Relaxed structures: F-43m ZnTe(100) on P4/nmm BiOBr(001)

4 cells of ZnTe(100) on 5 of BiOBr(001), with [01-1] along [120]; the film is strained by +2.0% and +2.0% in the plane and −2.3% along its normal. The learned potential PET-MAD placed the film on the substrate, for up to three pairs of terminations. DFT then relaxed up to 6 Å on each side of the interface, with the rest of the substrate held and the rest of the film rigid, and the same atoms of each slab alone.

The interface (30 Bi, 30 Br, 30 O, 24 Te and 24 Zn atoms), relaxed in r2SCAN+rVV10:
138
Lattice="3.9257 7.8514 0 -7.8514 3.9257 0 0 0 53.76" pbc="T T F"
Br -5.892 3.93 6.736
Br -1.967 3.93 6.736
Br 1.959 3.93 6.736
Br -1.967 7.856 6.736
Br 1.959 7.856 6.736
Bi -0.006 1.962 8.329
Bi -3.932 5.888 8.329
Bi -0.006 5.888 8.329
Bi -3.932 9.814 8.329
Bi -0.006 9.814 8.329
O -0.003 0.003 9.571
O -1.966 1.964 9.57
O -3.929 3.929 9.571
O -0.003 3.929 9.571
O -5.891 5.89 9.57
O -1.966 5.89 9.57
O 1.96 5.89 9.57
O -3.928 7.854 9.571
O -0.003 7.854 9.571
O -1.966 9.815 9.57
Bi -5.891 3.929 10.816
Bi -1.965 3.929 10.816
Bi 1.96 3.929 10.816
Bi -1.966 7.854 10.816
Bi 1.96 7.854 10.816
Br -3.926 1.963 12.357
Br 0 1.963 12.357
Br -3.926 5.889 12.357
Br 0 5.889 12.357
Br -3.926 9.814 12.357
Br -5.889 3.926 14.91
Br -1.963 3.926 14.91
Br 1.963 3.926 14.91
Br -1.963 7.851 14.91
Br 1.963 7.851 14.91
Bi -3.926 1.963 16.458
Bi 0 1.963 16.458
Bi -3.926 5.889 16.458
Bi 0 5.889 16.458
Bi -3.926 9.814 16.458
O 0 0 17.706
O -1.963 1.963 17.706
O -3.926 3.926 17.706
O 0 3.926 17.706
O -5.889 5.889 17.706
O -1.963 5.889 17.706
O 1.963 5.889 17.706
O -3.926 7.851 17.706
O 0 7.851 17.706
O -1.963 9.814 17.706
Bi -5.889 3.926 18.955
Bi -1.963 3.926 18.955
Bi 1.963 3.926 18.955
Bi -1.963 7.851 18.955
Bi 1.963 7.851 18.955
Br -3.926 1.963 20.503
Br 0 1.963 20.503
Br -3.926 5.889 20.503
Br 0 5.889 20.503
Br -3.926 9.814 20.503
Br -5.889 3.926 23.056
Br -1.963 3.926 23.056
Br 1.963 3.926 23.056
Br -1.963 7.851 23.056
Br 1.963 7.851 23.056
Bi -3.93 1.967 24.591
Bi 0.005 1.959 24.591
Bi -3.927 5.896 24.6
Bi 0 5.889 24.589
Bi -3.924 9.806 24.599
O -1.963 1.963 25.818
O -7.844 3.923 25.828
O -3.932 3.929 25.829
O 0.004 3.932 25.83
O -5.885 5.896 25.841
O -1.965 5.891 25.835
O 1.966 5.886 25.834
O -0.004 7.845 25.83
O -1.965 9.808 25.84
O -3.926 7.852 25.851
Bi -5.889 3.925 27.077
Bi -1.96 3.922 27.067
Bi 1.95 3.931 27.083
Bi -1.95 7.848 27.084
Bi 1.96 7.857 27.065
Br -0.019 2.003 28.573
Br 0.001 5.887 28.643
Br 0.016 9.773 28.577
Br -3.949 5.855 28.701
Br -3.897 9.853 28.694
Zn -2.949 5.021 31.843
Zn 3.034 6.841 31.858
Te 1.877 4.68 32.047
Te -1.795 7.183 32.042
Te 0.155 1.196 32.148
Te -3.986 2.811 32.145
Zn 0.04 5.932 33.591
Zn -3.883 7.893 33.602
Zn -1.917 2.005 33.664
Zn -5.841 3.966 33.697
Te -0.941 3.988 35.135
Te -4.843 5.944 35.148
Te 1.029 7.873 35.134
Te -2.919 9.841 35.148
Zn 1.026 2.986 36.627
Zn -2.9 4.948 36.627
Zn 2.989 6.911 36.627
Zn -0.937 8.874 36.627
Te 0.044 1.023 38.114
Te -3.881 2.986 38.114
Te 2.007 4.948 38.114
Te -1.918 6.911 38.114
Zn -1.918 2.004 39.601
Zn -5.844 3.967 39.601
Zn 0.044 5.93 39.601
Zn -3.881 7.893 39.601
Te -0.937 3.967 41.088
Te -4.863 5.93 41.088
Te 1.026 7.893 41.088
Te -2.9 9.856 41.088
Zn 1.026 2.986 42.575
Zn -2.9 4.948 42.575
Zn 2.989 6.911 42.575
Zn -0.937 8.874 42.575
Te 0.047 1.036 44.062
Te -3.889 2.977 44.061
Te 2 4.939 44.061
Te -1.916 6.924 44.062
Zn -1.921 2.006 45.569
Zn -5.846 3.969 45.566
Zn 0.043 5.932 45.566
Zn -3.884 7.895 45.569
Te -1.166 4.085 47.126
Te -4.649 5.824 47.128
Te 1.24 7.787 47.128
Te -3.129 9.973 47.126
Zn 1.017 2.99 47.172
Zn -0.946 8.878 47.172

The strained slab of F-43m ZnTe(100) alone (24 Te and 24 Zn atoms), relaxed in r2SCAN+rVV10:
48
Lattice="3.9257 7.8514 0 -7.8514 3.9257 0 0 0 28.8" pbc="T T F"
Zn -2.897 4.955 6.814
Zn 2.991 6.918 6.814
Te 0.161 1.257 6.867
Te -3.993 2.764 6.867
Te 1.896 4.727 6.867
Te -1.802 7.146 6.868
Zn -1.917 2.009 8.421
Zn -5.843 3.972 8.421
Zn 0.046 5.935 8.421
Zn -3.88 7.897 8.421
Te -0.947 3.977 9.936
Te -4.849 5.928 9.936
Te 1.039 7.891 9.936
Te -2.91 9.866 9.936
Zn 1.026 2.988 11.423
Zn -2.899 4.951 11.423
Zn 2.989 6.914 11.423
Zn -0.936 8.876 11.423
Te 0.045 1.025 12.91
Te -3.881 2.988 12.91
Te 2.008 4.951 12.91
Te -1.918 6.914 12.91
Zn -1.918 2.006 14.396
Zn -5.843 3.969 14.396
Zn 0.045 5.932 14.396
Zn -3.881 7.895 14.396
Te -0.936 3.969 15.883
Te -4.862 5.932 15.883
Te 1.026 7.895 15.883
Te -2.899 9.858 15.883
Zn 1.026 2.988 17.37
Zn -2.899 4.951 17.37
Zn 2.989 6.914 17.37
Zn -0.936 8.876 17.37
Te 0.048 1.038 18.857
Te -3.888 2.979 18.857
Te 2 4.942 18.857
Te -1.915 6.926 18.857
Zn -1.921 2.009 20.364
Zn -5.845 3.972 20.362
Zn 0.044 5.934 20.362
Zn -3.884 7.897 20.364
Te -1.166 4.087 21.921
Te -4.648 5.826 21.924
Te 1.241 7.789 21.924
Te -3.129 9.975 21.921
Zn 1.017 2.992 21.967
Zn -0.946 8.881 21.967

The interface (30 Bi, 30 Br, 30 O, 24 Te and 24 Zn atoms), relaxed in r2SCAN+rVV10:
138
Lattice="3.9257 7.8514 0 -7.8514 3.9257 0 0 0 57.6" pbc="T T F"
Br -5.892 3.93 6.968
Br -1.967 3.93 6.968
Br 1.959 3.93 6.968
Br -1.967 7.856 6.968
Br 1.959 7.856 6.968
Bi -0.006 1.962 8.561
Bi -3.932 5.888 8.561
Bi -0.006 5.888 8.561
Bi -3.932 9.814 8.561
Bi -0.006 9.814 8.561
O -0.003 0.003 9.802
O -1.966 1.964 9.802
O -3.929 3.929 9.802
O -0.003 3.929 9.802
O -5.891 5.89 9.802
O -1.966 5.89 9.802
O 1.96 5.89 9.802
O -3.928 7.854 9.802
O -0.003 7.854 9.802
O -1.966 9.815 9.802
Bi -5.891 3.929 11.048
Bi -1.965 3.929 11.048
Bi 1.96 3.929 11.048
Bi -1.966 7.854 11.048
Bi 1.96 7.854 11.048
Br -3.926 1.963 12.589
Br 0 1.963 12.589
Br -3.926 5.889 12.589
Br 0 5.889 12.589
Br -3.926 9.814 12.589
Br -5.889 3.926 15.142
Br -1.963 3.926 15.142
Br 1.963 3.926 15.142
Br -1.963 7.851 15.142
Br 1.963 7.851 15.142
Bi -3.926 1.963 16.69
Bi 0 1.963 16.69
Bi -3.926 5.889 16.69
Bi 0 5.889 16.69
Bi -3.926 9.814 16.69
O 0 0 17.938
O -1.963 1.963 17.938
O -3.926 3.926 17.938
O 0 3.926 17.938
O -5.889 5.889 17.938
O -1.963 5.889 17.938
O 1.963 5.889 17.938
O -3.926 7.851 17.938
O 0 7.851 17.938
O -1.963 9.814 17.938
Bi -5.889 3.926 19.187
Bi -1.963 3.926 19.187
Bi 1.963 3.926 19.187
Bi -1.963 7.851 19.187
Bi 1.963 7.851 19.187
Br -3.926 1.963 20.735
Br 0 1.963 20.735
Br -3.926 5.889 20.735
Br 0 5.889 20.735
Br -3.926 9.814 20.735
Br -5.889 3.926 23.288
Br -1.963 3.926 23.288
Br 1.963 3.926 23.288
Br -1.963 7.851 23.288
Br 1.963 7.851 23.288
Bi -3.927 1.966 24.834
Bi -0.001 1.958 24.834
Bi -3.922 5.889 24.837
Bi 0 5.888 24.835
Bi -3.93 9.812 24.837
O -0.001 0 26.079
O -1.964 1.963 26.084
O -3.923 3.924 26.078
O -0.007 3.923 26.077
O -5.894 5.888 26.072
O -1.96 5.885 26.077
O 1.96 5.89 26.078
O -3.926 7.851 26.072
O 0.007 7.852 26.076
O -1.958 9.814 26.072
Bi -5.888 3.926 27.316
Bi -1.957 3.924 27.322
Bi 1.959 3.921 27.318
Bi -1.958 7.855 27.317
Bi 1.957 7.854 27.321
Br 0.001 1.962 28.913
Br -3.954 5.915 28.858
Br -0.001 5.888 28.915
Br -3.893 9.789 28.852
Br -0.001 9.812 28.91
Te -2.941 4.767 32.198
Te 2.828 6.79 32.199
Zn -1.546 4.065 34.131
Zn -4.397 5.5 34.08
Zn 1.433 7.489 34.132
Zn -3.562 9.991 34.08
Te -5.942 3.819 35.439
Te -3.98 7.745 35.439
Te -2.018 1.852 35.492
Te -0.057 5.778 35.487
Zn -0.033 0.884 36.969
Zn -4.003 2.821 36.969
Zn 1.909 4.772 36.967
Zn -2.021 6.785 36.968
Te 0.926 2.834 38.455
Te -3 4.797 38.455
Te 2.889 6.76 38.455
Te -1.037 8.723 38.455
Zn -1.037 3.816 39.942
Zn -4.962 5.779 39.942
Zn 0.926 7.741 39.942
Zn -3 9.704 39.942
Te -2.018 1.853 41.429
Te -5.944 3.816 41.429
Te -0.055 5.779 41.429
Te -3.981 7.741 41.429
Zn -0.055 0.872 42.916
Zn -3.981 2.834 42.916
Zn 1.907 4.797 42.916
Zn -2.018 6.76 42.916
Te 0.926 2.834 44.402
Te -3 4.797 44.402
Te 2.889 6.76 44.402
Te -1.037 8.723 44.402
Zn -1.058 3.826 45.88
Zn -4.942 5.766 45.881
Zn 0.947 7.729 45.881
Zn -3.021 9.715 45.88
Te -2.02 1.854 47.385
Te -5.948 3.817 47.387
Te -0.059 5.78 47.387
Te -3.983 7.743 47.385
Zn 0.207 1.404 48.734
Zn -4.252 2.296 48.735
Zn 1.636 4.259 48.735
Zn -1.756 7.293 48.734
Te 0.909 2.838 50.645
Te -1.054 8.726 50.645

The strained slab of F-43m ZnTe(100) alone (24 Te and 24 Zn atoms), relaxed in r2SCAN+rVV10:
48
Lattice="3.9257 7.8514 0 -7.8514 3.9257 0 0 0 32" pbc="T T F"
Te -3.003 4.789 6.769
Te 2.885 6.753 6.768
Zn -1.572 4.086 8.675
Zn -4.426 5.513 8.674
Zn 1.463 7.475 8.674
Zn -3.535 9.975 8.674
Te -2.017 1.853 10.038
Te -5.944 3.817 10.038
Te -0.055 5.78 10.038
Te -3.979 7.742 10.038
Zn -0.046 0.89 11.543
Zn -3.991 2.813 11.542
Zn 1.897 4.776 11.542
Zn -2.009 6.779 11.543
Te 0.927 2.833 13.027
Te -2.999 4.796 13.027
Te 2.89 6.758 13.027
Te -1.036 8.721 13.027
Zn -1.036 3.814 14.514
Zn -4.962 5.777 14.514
Zn 0.927 7.74 14.514
Zn -2.999 9.703 14.514
Te -2.017 1.851 16
Te -5.943 3.814 16
Te -0.054 5.777 16
Te -3.98 7.74 16
Zn -0.054 0.87 17.487
Zn -3.98 2.833 17.487
Zn 1.908 4.795 17.487
Zn -2.017 6.758 17.487
Te 0.927 2.833 18.974
Te -2.999 4.796 18.974
Te 2.89 6.758 18.974
Te -1.036 8.721 18.974
Zn -1.057 3.825 20.452
Zn -4.941 5.764 20.453
Zn 0.947 7.727 20.453
Zn -3.02 9.713 20.452
Te -2.019 1.852 21.957
Te -5.947 3.816 21.959
Te -0.059 5.778 21.959
Te -3.982 7.741 21.957
Zn 0.208 1.403 23.306
Zn -4.251 2.294 23.306
Zn 1.637 4.257 23.306
Zn -1.755 7.291 23.306
Te 0.91 2.836 25.217
Te -1.053 8.724 25.217
